Relaxed surfaces of InTe (C2/m)

Miller indices refer to the conventional cell with roughly a = 17.6 Å, b = 4.3 Å, c = 10.9 Å, beta = 102.8°. A slab's termination, or an adsorbate's site, needn't be the most stable one. Unless it was free, the lattice is the bulk crystal's, which may come from another functional.

A (20-1) slab (12 In and 12 Te atoms), relaxed in r2SCAN+rVV10:
24
Lattice="4.2814 0 0 2.1407 12.7284 0 0 0 27.64" pbc="T T F"
Te 4.281 5.901 6.892
Te 2.141 1.99 7.816
Te 2.141 9.775 7.939
In 2.141 4.777 8.392
In 4.281 8.063 8.723
In 4.281 1.348 9.595
In 2.141 11.391 10.313
In 2.141 4.691 11.161
In 4.281 7.949 11.492
Te 4.281 2.99 11.952
Te 4.281 10.724 12.087
Te 2.141 6.838 12.992
Te 2.141 0.959 14.648
Te 2.141 9.801 15.553
Te 4.281 4.807 15.688
In 2.141 12.576 16.148
In 2.141 3.105 16.479
In 4.281 9.134 17.327
In 4.281 6.448 18.045
In 2.141 12.462 18.917
In 2.141 3.02 19.248
Te 4.281 10.75 19.701
Te 2.141 5.807 19.824
Te 4.281 1.895 20.748

A (20-1) slab (18 In and 18 Te atoms), relaxed in r2SCAN+rVV10 with the first 14 atoms held:
36
Lattice="4.2814 0 0 2.1407 12.7284 0 0 0 34.8967" pbc="T T F"
Te 2.141 6.847 13.213
Te 2.141 0.95 14.427
Te 2.141 9.823 15.374
Te 4.281 4.771 15.494
In 2.141 12.594 15.905
In 2.141 3.078 16.248
In 4.281 9.14 17.108
In 4.281 6.453 17.788
In 2.141 12.516 18.648
In 2.141 3 18.991
Te 4.281 10.822 19.403
Te 2.141 5.771 19.523
Te 4.281 1.915 20.47
Te 2.141 8.747 21.683
Te 4.281 5.921 7.009
Te 2.141 2.03 7.888
Te 2.141 9.731 8.052
In 2.141 4.805 8.509
In 4.281 8.042 8.884
In 4.281 1.363 9.654
In 2.141 11.403 10.375
In 2.141 4.761 11.282
In 4.281 7.922 11.663
Te 4.281 3.022 11.993
Te 4.281 10.723 12.137
Te 4.281 4.871 22.759
Te 4.281 12.572 22.903
In 4.281 7.671 23.233
In 2.141 10.833 23.614
In 2.141 4.191 24.522
In 2.141 1.503 25.243
In 4.281 7.552 26.013
In 2.141 10.788 26.388
Te 2.141 5.862 26.845
Te 4.281 0.835 27.008
Te 4.281 9.672 27.887
